Relaxed surfaces of ZrInNi4 (F-43m)

Miller indices refer to the conventional cell with roughly a = 6.9 Å. A slab's termination, or an adsorbate's site, needn't be the most stable one. Unless it was free, the lattice is the bulk crystal's, which may come from another functional.

A (111) slab (3 In, 12 Ni and 3 Zr atoms, net moment 1.7 μB), relaxed in r2SCAN with the first 6 atoms held:
18
Lattice="4.8518 0 0 -2.4259 4.2018 0 0 0 25.3997" pbc="T T F"
In 0 0 11.461
Ni 2.426 1.401 11.954
Zr 0 2.801 12.452
Ni 1.211 0.699 13.938
Ni 3.641 0.699 13.938
Ni 2.426 2.804 13.938
In 2.426 1.401 7.436
Ni 0 2.801 7.979
Zr 0 0 8.558
Ni 2.426 0.004 9.96
Ni 1.216 2.099 9.96
Ni 3.636 2.099 9.96
In 0 2.801 15.391
Ni 0 0 15.893
Zr 2.426 1.401 16.502
Ni 0 1.412 17.777
Ni -1.203 3.496 17.777
Ni 1.203 3.496 17.777

A (111) slab (6 In, 24 Ni and 6 Zr atoms, net moment 2.7 μB), relaxed in r2SCAN with the first 16 atoms held:
36
Lattice="4.8518 0 0 0 8.4035 0 0 0 26.8844" pbc="T T F"
In 0 0 11.461
In 2.426 4.202 11.461
Ni 2.426 1.401 11.954
Ni 0 5.602 11.954
Zr 0 2.801 12.452
Zr 2.426 7.003 12.452
Ni 1.211 0.699 13.938
Ni 3.641 0.699 13.938
Ni 2.426 2.804 13.938
Ni 1.215 4.901 13.938
Ni 3.637 4.901 13.938
Ni 0 7.005 13.938
In 0 2.801 15.423
In 2.426 7.003 15.423
Ni 0 0 15.916
Ni 2.426 4.202 15.916
In 2.426 1.432 7.434
Ni 0 2.587 8.002
Ni 2.426 7.209 8.043
Zr 0 8.318 8.544
Zr 2.426 4.253 8.568
Ni 0 4.201 9.88
Ni 1.213 6.268 9.933
Ni 3.639 6.268 9.933
Ni 1.225 2.103 9.974
Ni 3.627 2.103 9.974
Ni 2.426 8.383 10.048
Zr 2.426 1.394 16.364
Zr 0 5.597 16.554
Ni 1.221 3.437 17.818
Ni 3.63 3.437 17.818
Ni 2.426 5.608 17.789
Ni 1.249 7.715 17.818
Ni 3.603 7.715 17.818
Ni 0 1.384 17.909
In 2.426 1.374 19.287

A (100) slab (6 In, 24 Ni and 6 Zr atoms, net moment 2.2 μB), relaxed in r2SCAN:
36
Lattice="6.8615 0 0 0 6.8615 0 0 0 25.2922" pbc="T T F"
Zr 0 0 7.956
Ni 4.405 0.639 8.503
Ni 6.227 2.458 8.484
Ni 0.634 4.403 8.484
Ni 2.456 6.223 8.503
In 2.064 2.06 8.714
In 4.797 4.801 8.714
Ni 4.33 2.556 10.03
Ni 2.531 4.306 10.03
Ni 6.03 0.862 10.234
Ni 0.832 5.999 10.234
Zr 3.431 0 10.878
Zr 0 3.431 10.877
Ni 2.594 2.543 11.728
Ni 4.268 4.319 11.728
Ni 0.886 0.829 11.867
Ni 5.976 6.032 11.867
In 5.112 1.715 12.646
In 1.75 5.146 12.646
Ni 0.886 2.602 13.425
Ni 5.976 4.26 13.425
Ni 2.594 0.888 13.564
Ni 4.268 5.974 13.564
Zr 0 0 14.415
Zr 3.431 3.431 14.415
Ni 6.03 2.569 15.058
Ni 0.832 4.293 15.058
Ni 4.33 0.875 15.262
Ni 2.531 5.986 15.262
In 2.064 1.37 16.578
In 4.797 5.491 16.578
Ni 6.227 0.973 16.808
Ni 4.405 2.792 16.789
Ni 2.456 4.07 16.789
Ni 0.634 5.889 16.808
Zr 0 3.431 17.336

A (110) slab (5 In, 20 Ni and 5 Zr atoms, net moment 3 μB), relaxed in r2SCAN:
30
Lattice="4.8518 0 0 0 6.8615 0 0 0 27.1335" pbc="T T F"
Ni 0 2.8 7.766
In 0 5.33 8.404
Ni 1.212 0.889 8.827
Ni 3.64 0.889 8.827
Zr 2.426 3.429 8.835
Ni 2.426 5.938 9.804
Ni 0 2.525 10.015
Ni 1.21 4.253 11.132
Ni 3.641 4.253 11.132
Zr 0 6.753 11.103
In 2.426 1.651 11.197
Ni 2.426 5.975 12.327
Ni 0 2.552 12.368
Ni 1.207 0.812 13.567
Ni 3.645 0.812 13.567
Zr 2.426 3.414 13.567
In 0 5.125 13.567
Ni 0 2.552 14.766
Ni 2.426 5.975 14.806
In 2.426 1.651 15.936
Ni 1.21 4.253 16.002
Ni 3.641 4.253 16.002
Zr 0 6.753 16.03
Ni 0 2.525 17.119
Ni 2.426 5.938 17.33
Ni 1.212 0.889 18.307
Ni 3.64 0.889 18.307
Zr 2.426 3.429 18.298
In 0 5.33 18.73
Ni 0 2.8 19.368

A (311) slab (5 In, 20 Ni and 5 Zr atoms, net moment 3 μB), relaxed in r2SCAN with the first 11 atoms held:
30
Lattice="4.8518 0 0 -2.4259 8.0458 0 0 0 24.5687" pbc="T T F"
Ni 1.215 2.559 10.605
Ni 3.637 2.559 10.605
Ni 0 6.582 10.601
In 2.426 5.12 10.862
Ni 2.426 0.734 11.638
Zr 0 4.389 12.414
Ni 2.426 2.925 12.67
Ni -1.215 6.948 12.674
Ni 1.215 6.948 12.674
In 0 1.463 12.931
Ni 2.426 5.122 13.706
Ni 2.426 7.98 7.761
In 2.426 0.56 8.327
Zr 2.426 3.586 8.441
Ni 0 2.105 8.55
Ni -1.242 6.142 8.625
Ni 1.242 6.142 8.625
Ni 0 4.343 9.516
Zr 0 0.042 10.314
Zr 2.426 0.755 14.487
Ni 2.426 7.334 14.718
Ni 1.212 3.274 14.755
Ni 3.64 3.274 14.755
In 0 5.86 14.998
Ni 0 1.465 15.833
Zr 2.426 5.049 16.414
Ni 0 3.758 16.742
Ni -1.162 7.654 16.678
Ni 1.162 7.654 16.678
In 2.426 2.13 17.207

A (331) slab (7 In, 28 Ni and 7 Zr atoms, net moment 3.6 μB), relaxed in r2SCAN with the first 16 atoms held:
42
Lattice="4.8518 0 0 2.4259 10.5742 0 0 0 25.8238" pbc="T T F"
Ni 2.426 0.001 11.236
Ni 3.641 5.286 11.239
Ni 6.063 5.286 11.239
In 2.426 2.783 11.829
Ni 2.426 7.237 12.027
Zr 4.852 1.113 12.222
Ni 4.852 3.897 12.81
Ni 3.637 9.181 12.813
Ni 6.067 9.181 12.813
In 4.852 6.678 13.403
Ni 2.426 0.558 13.601
Zr 2.426 5.009 13.797
Ni 1.215 2.503 14.387
Ni 3.637 2.503 14.387
Ni 2.426 7.792 14.385
In 0 0 14.977
Zr 4.852 0.233 7.796
Ni 4.852 3.03 8.224
In 4.852 5.696 8.336
Ni 3.637 8.19 8.302
Ni 6.066 8.191 8.302
Ni 4.852 10.127 8.818
Zr 2.426 3.889 9.111
Ni 2.426 6.569 9.562
Ni 1.224 1.44 9.661
Ni 3.628 1.44 9.661
In 2.426 9.442 10.35
Ni 4.852 3.343 10.519
Zr 4.852 7.71 10.624
Ni 4.852 4.462 15.157
Zr 4.852 8.905 15.353
Ni 2.426 1.127 15.906
Ni 3.649 6.424 15.933
Ni 6.054 6.424 15.933
Ni 2.426 8.395 16.726
Zr 4.852 2.301 16.837
In 2.426 4.227 16.979
Ni 4.852 4.977 17.448
Ni 3.657 10.313 17.416
Ni 6.046 10.313 17.416
Ni 2.426 1.821 18.07
In 4.852 7.691 18.065

A (211) slab (8 In, 32 Ni and 8 Zr atoms, net moment 4.2 μB), relaxed in r2SCAN with the first 18 atoms held:
48
Lattice="4.8518 0 0 0 11.8844 0 0 0 25.5079" pbc="T T F"
Ni 1.211 10.398 11.005
Ni 3.641 10.398 11.005
In 0 0.99 11.704
Ni 2.426 2.475 11.702
Zr 0 3.961 11.704
Ni 0 8.421 11.704
Ni 1.215 6.437 12.406
Ni 3.637 6.437 12.406
Zr 2.426 0 13.105
Ni 2.426 4.459 13.105
In 2.426 8.913 13.105
Ni 0 10.398 13.102
Ni 1.211 2.475 13.806
Ni 3.641 2.475 13.806
Ni 0 0.498 14.505
In 0 4.952 14.505
Ni 2.426 6.437 14.503
Zr 0 7.923 14.505
In 2.426 0.892 7.385
Ni 0 2.239 7.597
Zr 2.426 3.868 7.68
Ni 2.426 8.356 7.781
Ni 1.245 6.365 8.289
Ni 3.607 6.365 8.289
In 0 8.856 8.511
Ni 0 4.416 8.815
Ni 2.426 10.456 8.834
Zr 0 11.874 8.97
Ni 1.225 2.483 9.621
Ni 3.627 2.483 9.621
Ni 2.426 0.499 10.316
Ni 0 6.431 10.295
Zr 2.426 7.991 10.287
In 2.426 4.99 10.356
Ni 1.214 10.375 15.21
Ni 3.638 10.375 15.21
In 2.426 1.002 15.89
Ni 0 2.461 15.869
Ni 2.426 8.408 15.948
Zr 2.426 4.019 16.023
Ni 1.173 6.421 16.53
Ni 3.678 6.421 16.53
Zr 0 11.803 17.145
Ni 0 4.396 17.199
Ni 2.426 10.482 17.25
In 0 8.796 17.431
Ni 1.233 2.386 17.845
Ni 3.618 2.386 17.845

A (210) slab (7 In, 28 Ni and 7 Zr atoms, net moment 4 μB), relaxed in r2SCAN with the first 15 atoms held:
42
Lattice="6.8615 0 0 -3.4307 7.6713 0 0 0 25.3582" pbc="T T F"
Ni 0.856 3.451 10.95
Ni 2.574 7.286 10.953
Zr 0 6.137 11.336
Ni 4.287 1.151 11.721
Ni 2.574 4.988 11.719
In -1.715 3.836 12.103
Ni 2.574 2.683 12.487
Ni -2.574 6.52 12.484
Zr 0 1.534 12.87
Ni 2.574 0.385 13.253
Ni 0.856 4.22 13.255
In 1.715 6.904 13.637
Ni 4.287 1.917 14.019
Ni -0.856 5.752 14.021
Zr 3.431 4.603 14.404
In 5.183 2.427 7.579
Ni 2.644 1.285 8.08
Ni 4.013 4.889 8.082
Zr 3.372 7.618 8.461
In 1.413 5.281 8.596
Ni 0.809 2.605 8.67
Ni -0.953 6.628 8.759
Ni 4.357 0.301 9.329
Ni -0.896 4.254 9.432
Zr 3.342 3.172 9.833
Ni 5.982 1.928 10.198
Ni 4.277 5.776 10.236
In 1.735 0.802 10.613
Ni -0.859 3.439 14.765
Ni -2.603 7.24 14.793
In 1.737 2.256 15.103
Ni 0.837 4.965 15.484
Ni 5.972 1.122 15.589
Zr 0.007 7.615 15.986
Ni 4.267 2.753 16.344
Ni 2.504 6.493 16.326
Ni 0.892 0.375 16.991
Ni 2.466 4.162 16.97
Zr -0.129 3.059 17.231
In -2.03 5.442 17.168
Ni 2.449 1.918 17.642
Ni 0.552 5.604 17.658
